Relaxed point defects in AgBaSF (P4/nmm)

Each is one defect in a periodic cell, named by the atoms that it adds and removes. Nearby atoms may have rearranged, and its site needn't be the most stable one. Unless it was free, the lattice is the bulk crystal's, which may come from another functional.

Ag in place of one S atom (Ag13Ba12F12S11, charge -3, atomic moments summing to 1 μB), loosely relaxed in r2SCAN:
48
Lattice="-4.2448 8.4895 0 0 -4.2448 -9.3704 -8.4895 -8.4895 0" pbc="T T T"
Ag -7.525 -9.441 -9.363
Ag -1.028 -3.186 -9.359
Ag -5.252 -3.126 -9.362
Ag -7.529 -5.34 -9.348
Ag -9.641 -3.242 -9.321
Ag -7.374 -1.038 -9.347
S -5.302 -5.302 -7.771
S -9.556 -1.049 -7.747
S -9.484 -9.624 -7.612
S -5.355 3.246 -7.627
S -9.462 -5.171 -7.484
S -5.406 -1.167 -7.516
Ba -3.18 1.041 -6.423
Ba -7.434 -7.392 -6.29
Ba -3.203 -3.19 -6.285
Ba -7.425 1.062 -6.299
Ba -11.672 -3.182 -6.161
Ba -7.416 -3.173 -6.21
F -9.569 -7.439 -4.754
F -5.296 1.034 -4.764
F -7.406 -9.462 -4.709
F -5.305 -7.395 -4.741
F -7.378 -5.305 -4.665
F -3.221 -5.322 -4.708
F -5.289 -3.22 -4.671
F -1.135 -3.205 -4.692
F -9.508 -3.125 -4.658
F -7.432 -1.013 -4.667
F -3.185 -1.047 -4.747
F -3.203 3.093 -4.748
Ba -9.557 -5.311 -3.167
Ba -5.287 -1.058 -3.156
Ba -5.327 3.13 -3.155
Ba -5.295 -5.314 -3.085
Ba -1.074 -1.056 -3.148
Ba -9.542 -0.994 -3.094
Ag -3.19 5.305 -1.8
S -7.451 -7.266 -1.678
S -7.3 -3.154 -1.728
S -3.3 -3.205 -1.725
S -3.167 0.901 -1.679
S -7.426 1.061 -1.61
Ag -9.624 -3.112 -0.109
Ag -11.646 -1.128 -0.061
Ag -3.199 3.212 -0.117
Ag -5.238 5.176 -0.106
Ag -5.307 -3.169 -0.002
Ag -3.059 -1.168 -0.015

Ag in place of one S atom (Ag13Ba12F12S11, charge -2, atomic moments summing to 1.5 μB), loosely relaxed in r2SCAN:
48
Lattice="-4.2448 8.4895 0 0 -4.2448 -9.3704 -8.4895 -8.4895 0" pbc="T T T"
Ag -7.511 -9.478 -9.357
Ag -7.49 -5.334 -9.368
Ag -9.634 -3.227 -9.35
Ag -1.049 -3.181 -9.356
S -5.305 -5.304 -7.773
S -9.545 -1.056 -7.754
S -9.481 -9.617 -7.609
S -9.491 -5.228 -7.624
S -5.367 -1.129 -7.648
S -5.367 3.24 -7.615
Ba -3.189 1.043 -6.374
Ba -7.419 -7.403 -6.292
Ba -7.412 -3.173 -6.261
Ba -3.21 -3.186 -6.271
Ba -7.43 1.061 -6.287
Ba -11.669 -3.186 -6.171
F -9.558 -7.426 -4.758
F -7.402 -9.471 -4.712
F -5.302 -7.403 -4.717
F -7.383 -5.296 -4.695
F -3.22 -5.318 -4.693
F -9.491 -3.155 -4.696
F -5.31 -3.203 -4.677
F -1.129 -3.198 -4.697
F -7.421 -1.037 -4.685
F -3.209 -1.048 -4.728
F -5.31 1.027 -4.735
F -3.188 3.104 -4.738
Ba -9.538 -5.317 -3.16
Ba -1.08 -1.043 -3.162
Ba -5.308 -5.3 -3.091
Ba -5.299 -1.071 -3.129
Ba -9.542 -1.023 -3.108
Ba -5.316 3.148 -3.148
Ag -3.186 5.307 -1.795
S -7.435 -7.312 -1.656
S -7.36 -3.154 -1.676
S -3.246 -3.21 -1.687
S -3.178 0.947 -1.661
S -7.43 1.061 -1.619
Ag -3.14 3.238 -0.058
Ag -9.639 -3.166 -0.039
Ag -5.301 -3.184 -0.01
Ag -11.721 -1.127 -0.035
Ag -3.091 -1.133 -0.005
Ag -5.246 1.097 -0.015
Ag -7.384 3.207 0
Ag -5.228 5.276 -0.048

Ag in place of one S atom (Ag13Ba12F12S11, charge -4, atomic moments summing to 0.5 μB), loosely relaxed in r2SCAN:
48
Lattice="-4.2448 8.4895 0 0 -4.2448 -9.3704 -8.4895 -8.4895 0" pbc="T T T"
Ag -7.556 -9.457 -9.364
Ag -5.292 -7.392 -9.365
Ag -2.953 -5.422 -9.353
Ag -7.585 -5.347 -9.345
Ag -9.75 -3.324 -9.31
Ag -0.993 -3.237 -9.307
S -5.309 -5.286 -7.788
S -9.549 -1.057 -7.783
S -9.459 -9.641 -7.538
S -5.392 -1.14 -7.55
S -9.445 -5.182 -7.415
S -5.414 3.299 -7.396
Ba -3.186 1.048 -6.46
Ba -7.419 -7.405 -6.299
Ba -7.432 1.069 -6.299
Ba -3.22 -3.163 -6.246
Ba -7.41 -3.146 -6.245
Ba -11.677 -3.182 -6.119
F -9.564 -7.457 -4.78
F -5.308 1.015 -4.76
F -7.391 -9.451 -4.685
F -5.303 -7.408 -4.736
F -7.34 -5.287 -4.709
F -3.26 -5.327 -4.683
F -5.318 -3.204 -4.676
F -9.471 -3.1 -4.667
F -7.438 -1.007 -4.667
F -3.203 -1.019 -4.733
F -3.2 3.059 -4.749
F -1.153 -3.177 -4.641
Ba -9.529 -5.32 -3.229
Ba -5.333 3.124 -3.178
Ba -5.305 -5.31 -3.081
Ba -5.301 -1.059 -3.143
Ba -9.541 -1.002 -3.071
Ba -1.079 -1.043 -3.135
Ag -3.179 5.26 -1.857
S -3.341 -3.219 -1.764
S -7.456 -7.198 -1.744
S -7.274 -3.138 -1.73
S -3.185 0.846 -1.683
S -7.434 1.063 -1.586
Ag -9.639 -3.149 -0.151
Ag -3.074 3.186 -0.19
Ag -11.753 -1.177 -0.123
Ag -5.194 5.225 -0.136
Ag -5.214 1.156 -0.003
Ag -7.334 3.253 -0.014

Ag in place of one Ba atom (Ag13Ba11F12S12, charge -1), loosely relaxed in r2SCAN:
48
Lattice="-4.2448 8.4895 0 0 -4.2448 -9.3704 -8.4895 -8.4895 0" pbc="T T T"
Ag -5.357 -7.493 -9.363
Ag -5.317 -3.151 -9.355
Ag -5.321 1.102 -9.363
Ag -7.404 -5.322 -9.333
Ag -3.237 -5.312 -9.349
Ag -7.43 -1.059 -9.345
Ag -3.191 -1.049 -9.338
Ag -7.426 -9.754 -9.115
S -9.597 -9.503 -7.723
S -9.562 -5.276 -7.692
S -5.311 -5.278 -7.718
S -9.511 -1.041 -7.706
S -5.313 -1.021 -7.725
S -5.302 3.232 -7.689
Ag -11.675 -3.605 -7.252
Ba -7.432 1.093 -6.254
Ba -7.427 -7.504 -6.219
Ba -7.486 -3.184 -6.217
Ba -3.132 -3.136 -6.229
Ba -3.185 1.159 -6.236
F -9.559 -7.414 -4.695
F -7.397 -5.339 -4.68
F -3.204 -5.283 -4.677
F -5.308 -3.165 -4.676
F -7.403 -1.017 -4.695
F -3.213 -0.987 -4.688
F -9.522 1.083 -4.677
F -5.334 1.081 -4.686
F -7.422 -9.427 -4.566
F -9.423 -3.194 -4.587
F -1.192 -3.158 -4.603
F -3.178 3.119 -4.597
Ba -9.564 -5.282 -3.152
Ba -9.559 -1.086 -3.176
Ba -1.049 -1.065 -3.178
Ba -5.281 3.241 -3.165
Ba -5.31 -5.289 -3.103
Ba -5.31 -1.033 -3.114
S -7.426 -7.394 -1.61
S -7.412 -3.166 -1.599
S -3.193 -3.154 -1.595
S -7.428 1.083 -1.624
S -3.192 1.066 -1.601
S -3.184 5.297 -1.604
Ag -11.621 -1.123 -0.157
Ag -9.465 -3.227 -0.002
Ag -9.51 1.015 0
Ag -1.089 1.022 -0.002

Ag in place of one Ba atom (Ag13Ba11F12S12, charge -2, atomic moments summing to 0.6 μB), relaxed in r2SCAN:
48
Lattice="-4.2448 8.4895 0 0 -4.2448 -9.3704 -8.4895 -8.4895 0" pbc="T T T"
Ag -3.214 -5.314 -9.354
Ag -7.43 -1.058 -9.366
Ag -3.165 -1.048 -9.361
Ag -5.302 1.094 -9.364
Ag -7.432 -5.3 -9.336
Ag -9.578 -3.219 -9.329
Ag -5.307 -3.16 -9.349
Ag -1.028 -3.226 -9.337
Ag -7.433 -9.764 -9.098
S -9.658 -9.444 -7.714
S -9.466 -5.357 -7.665
S -5.312 -5.266 -7.703
S -5.311 -1.048 -7.719
S -9.442 -0.949 -7.715
S -5.402 3.126 -7.682
Ag -11.679 -3.577 -7.261
Ba -7.43 1.089 -6.253
Ba -3.195 1.171 -6.252
Ba -7.424 -7.52 -6.211
Ba -7.501 -3.18 -6.242
Ba -3.117 -3.144 -6.248
F -9.568 -7.42 -4.69
F -7.393 -5.324 -4.693
F -3.204 -5.283 -4.666
F -5.308 -3.159 -4.69
F -7.398 -1.025 -4.677
F -3.219 -0.991 -4.688
F -9.515 1.084 -4.667
F -5.334 1.066 -4.662
F -7.423 -9.466 -4.583
F -9.409 -3.187 -4.575
F -1.202 -3.169 -4.592
F -3.185 3.1 -4.576
Ba -9.559 -5.282 -3.151
Ba -9.57 -1.081 -3.16
Ba -1.044 -1.065 -3.173
Ba -5.317 -5.288 -3.097
Ba -5.306 -1.041 -3.095
Ba -5.284 3.237 -3.15
S -7.426 -7.382 -1.739
S -7.403 -3.172 -1.63
S -3.2 -3.16 -1.635
S -7.433 1.076 -1.621
S -3.183 1.059 -1.599
S -3.197 5.317 -1.619
Ag -11.624 -1.089 -0.109
Ag -9.462 -3.198 -0.002
Ag -5.376 -3.207 -0.001

Ba in place of one F atom (Ag12Ba13F11S12, charge +3), relaxed in r2SCAN:
48
Lattice="-4.2448 8.4895 0 0 -4.2448 -9.3704 -8.4895 -8.4895 0" pbc="T T T"
Ag -5.27 -7.49 -9.351
Ag -7.326 -5.387 -9.362
Ag -7.375 -9.297 -9.308
Ag -11.786 -5.637 -9.349
Ag -1.48 -3.381 -9.325
Ag -9.429 -2.922 -9.278
Ag -9.506 -7.304 -9.247
S -9.645 -9.494 -7.856
S -5.25 -1.014 -7.783
S -5.406 3.042 -7.759
S -5.291 -5.402 -7.731
S -9.539 -5.181 -7.705
S -9.6 -1.074 -7.544
Ba -12.066 -3.208 -6.866
Ba -7.081 -3.162 -6.696
Ba -3.201 -3.199 -6.255
Ba -7.458 -7.402 -6.184
Ba -7.51 1.022 -6.143
Ba -3.134 1.079 -6.146
F -5.233 5.252 -4.855
F -5.365 -3.154 -4.788
F -3.219 -5.293 -4.653
F -7.749 -5.008 -4.653
F -11.434 -1.26 -4.658
F -3.175 -1.103 -4.683
F -5.333 1.038 -4.691
F -2.883 3.405 -4.703
F -9.465 -7.518 -4.551
Ba -9.665 -3.15 -4.586
F -7.772 -1.297 -4.632
F -5.438 -7.329 -4.527
Ba -1.033 -1.239 -3.166
Ba -5.371 -1.085 -3.172
Ba -5.252 3.194 -3.203
Ba -5.362 -5.142 -3.139
Ba -9.482 -5.777 -2.627
Ba -9.593 -0.554 -2.594
S -11.486 -3.225 -1.809
S -3.208 -3.215 -1.726
S -7.563 -3.145 -1.722
S -3.252 0.922 -1.745
S -7.354 1.13 -1.478
S -7.503 -7.474 -1.103
Ag -5.123 1.11 -0.085
Ag -3.331 -1.223 -0.034
Ag -7.405 3.299 -0.043
Ag -3.246 3.366 -0.01
Ag -5.43 5.276 -0.022

Ba in place of one S atom (Ag12Ba13F12S11, charge +2), relaxed in r2SCAN:
48
Lattice="-4.2448 8.4895 0 0 -4.2448 -9.3704 -8.4895 -8.4895 0" pbc="T T T"
Ag -7.441 -9.536 -9.351
Ag -5.302 -7.43 -9.365
Ag -3.182 -0.817 -9.363
Ag -7.459 -5.384 -9.283
Ag -3.185 -5.287 -9.321
Ag -9.549 -3.194 -9.32
Ag -5.265 -3.19 -9.287
Ag -1.115 -3.148 -9.333
Ag -7.407 -1.018 -9.3
S -5.311 -5.313 -7.756
S -9.513 -9.578 -7.695
S -9.542 -5.282 -7.676
S -9.565 -1.076 -7.737
S -5.312 -1.077 -7.725
S -5.319 3.24 -7.724
Ba -11.676 -3.197 -6.457
Ba -7.397 -7.474 -6.27
Ba -7.423 1.065 -6.341
Ba -3.216 1.102 -6.3
Ba -7.426 -3.187 -6.227
Ba -3.188 -3.167 -6.236
F -9.551 -7.433 -4.766
F -5.278 -7.372 -4.713
F -7.336 -5.339 -4.709
F -3.24 -5.317 -4.726
F -7.378 -1.036 -4.714
F -3.257 -1.019 -4.713
F -5.338 0.997 -4.714
F -5.306 -3.189 -4.643
F -9.628 -3.187 -4.427
F -11.682 -1.156 -4.425
F -3.176 3.27 -4.444
F -5.234 5.306 -4.425
Ba -9.236 -5.55 -3.075
Ba -5.282 -5.268 -3.08
Ba -5.321 -1.098 -3.083
Ba -9.281 -0.784 -3.079
Ba -1.371 -0.818 -3.062
Ba -5.585 2.902 -3.088
Ba -11.674 -3.197 -2.888
S -7.492 -3.211 -1.617
S -3.116 -3.156 -1.602
S -3.205 1.241 -1.585
S -7.412 -7.587 -1.543
S -7.425 1.055 -1.514
Ag -5.181 5.308 -0.054
Ag -9.679 -3.188 -0.043
Ag -11.671 -1.314 -0.037

Ba in place of one S atom (Ag12Ba13F12S11, charge +4), relaxed in r2SCAN:
48
Lattice="-4.2448 8.4895 0 0 -4.2448 -9.3704 -8.4895 -8.4895 0" pbc="T T T"
Ag -1.047 -3.169 -9.361
Ag -7.362 -5.306 -9.317
Ag -9.496 -3.181 -9.324
Ag -5.356 -3.181 -9.307
Ag -7.519 -1.043 -9.329
Ag -5.525 1.132 -9.283
Ag -9.331 -7.44 -9.221
Ag -11.642 -5.178 -9.217
Ag -3.165 -1.185 -9.194
S -5.267 -0.968 -7.854
S -9.543 -9.55 -7.772
S -9.594 -5.364 -7.753
S -5.293 -5.31 -7.777
S -5.276 3.203 -7.799
S -9.585 -1.101 -7.729
Ba -7.454 1.068 -6.354
Ba -7.356 -7.491 -6.274
Ba -7.418 -3.196 -6.264
Ba -3.239 1.109 -6.268
Ba -11.669 -3.167 -6.247
Ba -3.186 -3.19 -6.215
F -9.543 -7.448 -4.851
F -7.338 -5.334 -4.789
F -3.243 -5.32 -4.772
F -7.359 -1.054 -4.801
F -3.279 -1.03 -4.768
F -5.358 1 -4.759
F -5.276 -7.371 -4.741
F -5.314 -3.181 -4.691
F -9.718 -3.199 -4.303
F -11.687 -1.258 -4.287
F -3.172 3.378 -4.286
F -5.148 5.298 -4.296
Ba -9.237 -5.564 -3.168
Ba -9.257 -0.813 -3.164
Ba -1.376 -0.821 -3.153
Ba -5.291 -5.273 -3.137
Ba -5.336 -1.089 -3.139
Ba -5.593 2.908 -3.143
Ba -11.664 -3.191 -2.512
S -7.402 -7.676 -1.649
S -7.554 -3.249 -1.626
S -3.098 -3.136 -1.64
S -3.19 1.3 -1.645
S -7.436 1.058 -1.541
Ag -5.32 -3.178 -0.076
Ag -7.342 -5.429 -0.018
Ag -3.272 -0.909 -0.025

Ba in place of one S atom (Ag12Ba13F12S11, charge -2), relaxed in r2SCAN:
48
Lattice="-4.2448 8.4895 0 0 -4.2448 -9.3704 -8.4895 -8.4895 0" pbc="T T T"
Ag -7.658 -9.388 -9.331
Ag -5.318 -7.427 -9.349
Ag -7.562 -5.452 -9.255
Ag -3.002 -5.413 -9.32
Ag -9.635 -3.358 -9.272
Ag -5.159 -3.078 -9.25
Ag -1.107 -3.141 -9.299
Ag -7.287 -0.95 -9.302
S -5.308 -5.314 -7.769
S -9.57 -1.088 -7.774
S -5.401 -1.17 -7.517
S -5.371 3.303 -7.494
S -9.448 -9.667 -7.432
S -9.441 -5.214 -7.401
Ba -3.205 1.05 -6.52
Ba -11.655 -3.225 -6.407
Ba -7.418 1.069 -6.364
Ba -7.399 -7.461 -6.272
Ba -7.418 -3.17 -6.206
Ba -3.193 -3.194 -6.224
F -9.587 -7.43 -4.792
F -3.258 -1.016 -4.77
F -5.304 0.998 -4.788
F -5.267 -7.375 -4.74
F -3.263 -5.358 -4.689
F -7.298 -5.33 -4.693
F -5.305 -3.231 -4.656
F -7.413 -0.987 -4.693
F -9.549 -3.105 -4.475
F -11.633 -1.05 -4.471
F -3.202 3.212 -4.503
F -5.312 5.27 -4.436
Ba -9.308 -5.477 -3.146
Ba -5.307 -1.095 -3.135
Ba -1.34 -0.87 -3.118
Ba -5.526 2.898 -3.097
Ba -5.292 -5.285 -3.034
Ba -9.315 -0.775 -3.019
Ba -11.67 -3.162 -2.905
S -3.328 -3.211 -1.709
S -7.288 -3.137 -1.742
S -3.261 0.891 -1.655
S -7.406 -7.256 -1.613
S -7.422 1.062 -1.48
Ag -9.751 -3.103 -0.337
Ag -11.76 -1.203 -0.305
Ag -3.093 3.338 -0.328
Ag -5.12 5.246 -0.346

Ba in place of one S atom (Ag12Ba13F12S11, charge +3, atomic moments summing to 0.5 μB), relaxed in r2SCAN:
48
Lattice="-4.2448 8.4895 0 0 -4.2448 -9.3704 -8.4895 -8.4895 0" pbc="T T T"
Ag -7.395 -9.583 -9.367
Ag -9.581 -7.426 -9.313
Ag -11.663 -5.467 -9.325
Ag -7.413 -5.347 -9.291
Ag -3.222 -5.257 -9.336
Ag -9.547 -3.182 -9.336
Ag -5.278 -3.198 -9.305
Ag -1.096 -3.158 -9.348
Ag -7.454 -1.04 -9.309
Ag -3.172 -0.909 -9.278
Ag -5.262 1.069 -9.346
S -5.307 -5.305 -7.761
S -5.289 -1.036 -7.777
S -5.301 3.222 -7.767
S -9.531 -9.56 -7.735
S -9.57 -5.315 -7.719
S -9.571 -1.087 -7.736
Ba -11.677 -3.185 -6.394
Ba -7.383 -7.485 -6.274
Ba -7.435 1.067 -6.347
Ba -3.228 1.119 -6.252
Ba -7.427 -3.192 -6.245
Ba -3.187 -3.168 -6.231
F -9.543 -7.443 -4.794
F -3.24 -5.309 -4.752
F -7.366 -1.047 -4.754
F -5.277 -7.368 -4.728
F -7.335 -5.338 -4.747
F -5.311 -3.181 -4.663
F -3.269 -1.022 -4.723
F -5.354 0.997 -4.721
F -9.662 -3.199 -4.402
F -11.686 -1.2 -4.393
F -3.174 3.31 -4.408
F -5.199 5.308 -4.389
Ba -9.227 -5.561 -3.112
Ba -5.285 -5.27 -3.108
Ba -5.331 -1.094 -3.096
Ba -9.27 -0.791 -3.123
Ba -1.375 -0.816 -3.088
Ba -5.595 2.91 -3.11
Ba -11.667 -3.2 -2.756
S -7.411 -7.648 -1.576
S -7.541 -3.226 -1.606
S -3.087 -3.144 -1.595
S -3.197 1.305 -1.6
S -7.43 1.055 -1.521
Ag -5.307 -3.184 -0.024

Ba in place of one S atom (Ag12Ba13F12S11, charge +1, atomic moments summing to 0.5 μB), loosely relaxed in r2SCAN:
48
Lattice="-4.2448 8.4895 0 0 -4.2448 -9.3704 -8.4895 -8.4895 0" pbc="T T T"
Ag -5.309 -7.431 -9.355
Ag -7.464 -9.501 -9.337
Ag -7.483 -5.417 -9.265
Ag -3.164 -5.328 -9.308
Ag -9.552 -3.207 -9.297
Ag -5.255 -3.184 -9.272
Ag -1.12 -3.151 -9.318
Ag -7.377 -0.984 -9.288
S -9.499 -9.585 -7.669
S -5.311 -5.308 -7.737
S -9.567 -1.083 -7.72
S -5.333 -1.093 -7.673
S -5.334 3.247 -7.691
S -9.515 -5.267 -7.619
Ba -11.675 -3.203 -6.44
Ba -7.403 -7.478 -6.261
Ba -7.419 1.066 -6.337
Ba -3.21 1.102 -6.339
Ba -7.421 -3.187 -6.218
Ba -3.192 -3.169 -6.236
F -9.559 -7.436 -4.753
F -5.28 -7.391 -4.71
F -7.33 -5.347 -4.698
F -3.247 -5.32 -4.719
F -7.376 -1.026 -4.706
F -3.254 -1.009 -4.723
F -5.325 1.022 -4.721
F -5.302 -3.194 -4.643
F -3.175 3.265 -4.462
F -5.269 5.312 -4.457
F -9.586 -3.181 -4.445
F -11.682 -1.147 -4.427
Ba -9.237 -5.529 -3.067
Ba -5.284 -5.281 -3.07
Ba -5.318 -1.085 -3.091
Ba -9.274 -0.807 -3.052
Ba -5.59 2.931 -3.072
Ba -1.377 -0.839 -3.048
Ba -11.678 -3.201 -2.889
S -7.379 -3.21 -1.644
S -3.239 -3.152 -1.627
S -3.207 1.231 -1.588
S -7.413 -7.571 -1.542
S -7.423 1.058 -1.499
Ag -9.69 -3.181 -0.166
Ag -5.173 5.297 -0.181
Ag -11.67 -1.3 -0.071
Ag -3.189 3.411 -0.021

Ba in place of one S atom (Ag12Ba13F12S11, charge -1, atomic moments summing to 0.6 μB), relaxed in r2SCAN:
48
Lattice="-4.2448 8.4895 0 0 -4.2448 -9.3704 -8.4895 -8.4895 0" pbc="T T T"
Ag -5.311 -7.44 -9.35
Ag -7.613 -9.404 -9.318
Ag -7.513 -5.448 -9.281
Ag -3.035 -5.404 -9.311
Ag -9.602 -3.291 -9.29
Ag -1.112 -3.154 -9.278
Ag -5.178 -3.122 -9.268
Ag -7.323 -0.959 -9.316
S -5.303 -5.312 -7.766
S -9.565 -1.085 -7.757
S -9.473 -5.254 -7.563
S -5.36 -1.126 -7.628
S -9.452 -9.669 -7.464
S -5.365 3.306 -7.494
Ba -3.204 1.069 -6.472
Ba -11.65 -3.228 -6.411
Ba -7.417 1.068 -6.36
Ba -7.406 -7.47 -6.271
Ba -7.42 -3.177 -6.234
Ba -3.192 -3.182 -6.222
F -9.578 -7.415 -4.788
F -3.267 -1.004 -4.763
F -5.31 1.002 -4.773
F -5.273 -7.388 -4.737
F -3.267 -5.352 -4.697
F -7.325 -5.33 -4.711
F -5.318 -3.208 -4.666
F -7.396 -1.005 -4.708
F -9.555 -3.138 -4.481
F -11.639 -1.08 -4.459
F -3.187 3.222 -4.496
F -5.306 5.277 -4.439
Ba -9.287 -5.492 -3.1
Ba -5.303 -5.285 -3.06
Ba -5.306 -1.085 -3.116
Ba -1.352 -0.855 -3.111
Ba -5.545 2.908 -3.108
Ba -9.297 -0.79 -3.038
Ba -11.675 -3.178 -2.895
S -3.314 -3.206 -1.698
S -7.312 -3.146 -1.713
S -7.384 -7.345 -1.582
S -3.237 0.999 -1.63
S -7.418 1.061 -1.496
Ag -9.749 -3.122 -0.275
Ag -11.857 -1.207 -0.278
Ag -3.044 3.349 -0.265
Ag -5.144 5.262 -0.299

Ba in place of one Ag atom (Ag11Ba13F12S12, charge +1), loosely relaxed in r2SCAN:
48
Lattice="-4.2448 8.4895 0 0 -4.2448 -9.3704 -8.4895 -8.4895 0" pbc="T T T"
Ag -10.051 -6.83 -9.358
Ag -3.057 -5.289 -9.364
Ag -5.272 -3.266 -9.354
Ag -3.147 -0.988 -9.365
Ag -5.365 0.947 -9.36
Ag -8.034 -8.803 -9.34
Ag -5.277 -7.606 -9.302
Ag -7.344 -5.504 -9.32
Ba -9.867 -3.099 -9.296
Ag -7.312 -1.073 -9.299
S -5.228 -5.345 -7.746
S -5.205 -1.099 -7.73
S -5.254 3.132 -7.683
S -9.484 -9.66 -7.647
S -9.356 -5.41 -7.533
S -9.361 -0.935 -7.491
Ba -3.151 -3.249 -6.316
Ba -3.193 1.025 -6.256
Ba -7.278 -3.186 -6.2
Ba -7.327 1.068 -6.204
Ba -7.334 -7.455 -6.129
Ba -11.713 -3.258 -6.14
F -9.495 -3.233 -4.76
F -3.222 -1.116 -4.778
F -9.58 -7.481 -4.749
F -7.344 -5.293 -4.652
F -5.2 -3.187 -4.673
F -11.663 -1.154 -4.682
F -3.203 3.132 -4.661
F -7.359 3.189 -4.674
F -5.324 5.197 -4.684
F -7.305 -1.076 -4.641
F -5.246 1.036 -4.625
F -9.446 1.065 -4.619
Ba -1.16 -1.127 -3.252
Ba -9.539 -5.349 -3.211
Ba -5.214 -5.266 -3.171
Ba -9.49 -1.13 -3.246
Ba -5.223 -1.067 -3.071
Ba -5.294 3.12 -3.061
S -7.624 -7.585 -2.002
S -7.283 -3.182 -1.751
S -3.147 5.258 -1.712
S -3.165 -3.212 -1.602
S -7.395 1.029 -1.57
S -3.167 1.045 -1.608
Ag -3.842 7.492 -0.32
Ag -0.997 1.375 -0.169
